Relaxed structures: amorphous Si56K30P14 oxide

A learned potential made each cell by melting and quenching, and DFT then relaxed it at 0 K.

A cell of the glass, with its volume free (K11O60P5Si21), relaxed in r2SCAN+rVV10:
97
Lattice="11.769 0 0 0 11.769 0 0 0 11.769" pbc="T T T"
O 2.969 4.864 0.11
O 6.477 1.237 0.179
O 4.151 11.592 0.445
Si 5.7 11.555 0.456
P 1.693 5.451 0.592
O 1.977 7.026 0.899
O 8.015 4.484 1.29
O 11.125 0.31 1.465
K 2.037 0.011 1.84
O 1.038 4.822 1.772
K 10.892 2.968 1.895
O 2.682 9.171 1.89
O 6.399 10.976 1.859
P 2.038 7.878 2.25
O 9.022 11.034 2.401
O 7.957 6.745 2.625
O 0.488 8.103 2.56
P 10.442 11.702 2.725
Si 8.323 5.129 2.762
K 3.723 4.487 3.048
Si 7.534 10.752 2.966
O 9.747 4.816 3.303
O 3.467 1.911 3.392
O 2.648 7.092 3.369
O 11.274 10.482 3.375
O 7.467 9.198 3.468
O 9.92 8.217 3.609
O 7.097 4.606 3.731
Si 8.357 7.848 3.708
Si 11.358 8.901 3.66
O 10.265 0.98 3.767
K 4.494 9.353 3.904
K 0.164 5.51 4.204
O 7.212 11.603 4.328
P 3.35 1.105 4.63
O 6.368 2.297 4.584
O 2.262 0.086 4.714
O 4.718 0.259 4.889
Si 6.889 3.757 5.067
O 0.347 8.622 5.092
Si 6.224 0.825 5.155
O 2.27 4.362 5.218
O 8.027 7.353 5.223
K 11.618 0.736 5.949
O 8.236 3.497 5.93
O 5.671 4.41 5.893
O 3.381 1.987 5.958
K 2.446 7.02 6.133
O 10.242 9.758 6.286
K 7.606 9.878 6.257
Si 2.694 3.437 6.403
O 5.153 9.018 6.387
P 11.641 9.313 6.501
O 10.013 6.302 6.611
Si 8.476 6.836 6.686
O 6.499 0.765 6.779
O 0.882 10.295 6.939
O 10.684 3.262 6.964
Si 9.09 3.109 7.237
O 4.767 6.543 7.246
Si 5.075 4.977 7.301
O 7.499 5.766 7.332
K 3.322 10.896 7.268
O 1.433 2.916 7.368
O 0.491 5.408 7.359
O 8.865 1.501 7.537
O 3.686 4.132 7.495
O 0.03 8.04 7.465
Si 11.168 6.577 7.712
Si 4.841 8.167 7.706
Si 0.195 3.844 7.787
O 8.529 8.073 7.755
Si 7.494 0.816 8.085
O 8.704 3.979 8.531
O 3.5 8.55 8.452
O 5.907 4.521 8.619
O 7.567 11.036 8.591
O 6.107 8.272 8.813
Si 7.452 5.009 8.976
Si 7.643 7.932 9.128
O 10.774 6.358 9.267
O 7.09 1.632 9.445
O 11.643 3.871 9.382
O 7.833 6.455 9.713
O 8.24 9.046 10.163
Si 7.657 10.54 10.175
Si 11.164 5.146 10.293
O 7.304 4.306 10.548
K 4.704 3.322 10.687
O 8.554 11.716 10.865
Si 7.761 1.376 10.961
K 3.684 9.041 10.985
O 6.247 10.57 10.981
O 0.664 5.634 11.171
O 9.944 4.774 11.266
O 8.798 2.47 11.52
Si 8.493 4.089 11.585

A cell of the glass, with its volume free (K11O60P5Si21), relaxed in r2SCAN+rVV10:
97
Lattice="11.4865 0 0 0 11.4865 0 0 0 11.4865" pbc="T T T"
O 4.021 3.106 0.521
Si 3.978 6.833 0.552
P 5.4 2.574 0.736
Si 11.402 3.077 0.721
O 5.254 5.896 0.769
Si 9.882 0.611 0.908
O 10.145 4.115 0.896
O 7.079 8.084 0.92
Si 2.626 9.3 1.022
O 2.842 10.835 1.017
O 2.752 5.981 1.174
O 3.975 8.319 1.211
O 5.573 1.241 1.352
O 11.056 1.648 1.397
O 1.216 3.721 1.455
O 6.276 3.663 1.525
O 0.216 6.144 1.474
O 9.137 6.52 1.461
Si 10.272 5.469 1.805
Si 1.542 5.271 1.88
Si 7.735 7.231 2.038
Si 5.643 5.082 2.165
O 1.637 8.7 2.171
O 9.312 11.331 2.192
K 6.024 10.334 2.256
K 2.885 1.467 2.464
O 6.991 5.896 2.664
O 10.647 8.821 2.951
O 4.583 4.936 3.293
O 10.337 4.968 3.381
O 8.118 8.105 3.385
Si 0.713 9.012 3.415
O 1.51 5.196 3.529
Si 8.927 0.247 3.747
K 7.912 3.39 3.766
O 7.521 0.88 3.922
Si 9.408 8.806 4.004
O 0.933 10.439 4.105
O 10.146 1.258 4.208
Si 0.171 4.748 4.353
O 0.973 7.845 4.545
O 9.164 10.3 4.56
O 0.292 3.216 4.818
O 3.114 0.322 4.886
K 3.763 6.711 4.949
O 6.205 9.989 5.233
O 9.887 7.864 5.271
Si 11.083 1.852 5.367
Si 1.787 11.145 5.353
K 5.466 1.129 5.493
O 11.444 5.713 5.646
Si 11.39 7.34 5.661
O 0.646 0.759 5.904
O 7.096 3.658 6.226
O 1.884 9.951 6.494
O 10.068 2.231 6.582
K 7.764 6.498 6.579
P 6.055 9.397 6.566
O 5.619 7.986 6.74
K 10.134 10.682 7.04
O 0.217 7.961 7.086
O 7.538 9.559 7.368
O 5.201 10.379 7.499
P 6.987 3.635 7.708
Si 1.249 9.087 7.734
Si 9.859 2.574 8.143
O 6.071 2.4 8.156
O 8.4 3.275 8.364
O 6.486 4.868 8.384
O 2.377 8.068 8.4
O 10.927 3.708 8.595
O 1.823 2.829 8.749
O 0.506 9.964 8.791
P 7.82 9.235 8.914
O 9.995 1.189 8.967
O 8.246 7.832 9.069
Si 5.138 10.405 9.134
O 7.564 0.689 9.437
P 0.797 3.651 9.445
O 8.914 10.209 9.382
O 5.021 0.461 9.593
Si 6.238 1.547 9.566
K 3.886 4.364 9.593
O 6.486 9.601 9.638
O 3.9 9.642 9.747
O 1.136 5.004 9.942
Si 2.975 8.311 9.867
Si 9.085 0.361 10.087
K 1.71 0.359 10.187
O 3.825 7.02 10.406
K 7.424 5.875 10.62
O 0.264 2.735 10.673
O 6.121 2.627 10.762
K 10.758 8.489 10.785
O 1.962 8.684 11.087
O 10.313 11.129 11.143
O 8.767 1.354 11.456
